Relaxed surfaces of Mg2Al2TeSe4 (P-3m1)

Miller indices refer to the conventional cell with roughly a = 4.0 Å, c = 16.4 Å. A slab's termination, or an adsorbate's site, needn't be the most stable one. Unless it was free, the lattice is the bulk crystal's, which may come from another functional.

A (0001) slab (2 Al, 2 Mg, 4 Se and 1 Te atoms), relaxed in r2SCAN+rVV10:
9
Lattice="3.9501 0 0 -1.9751 3.4209 0 0 0 27.2845" pbc="T T F"
Se 1.975 1.14 7.154
Al 0 2.281 8.177
Se 0 2.281 10.469
Mg 1.975 1.14 11.848
Te 0 0 13.642
Mg 0 2.281 15.436
Se 1.975 1.14 16.815
Al 1.975 1.14 19.108
Se 0 2.281 20.13
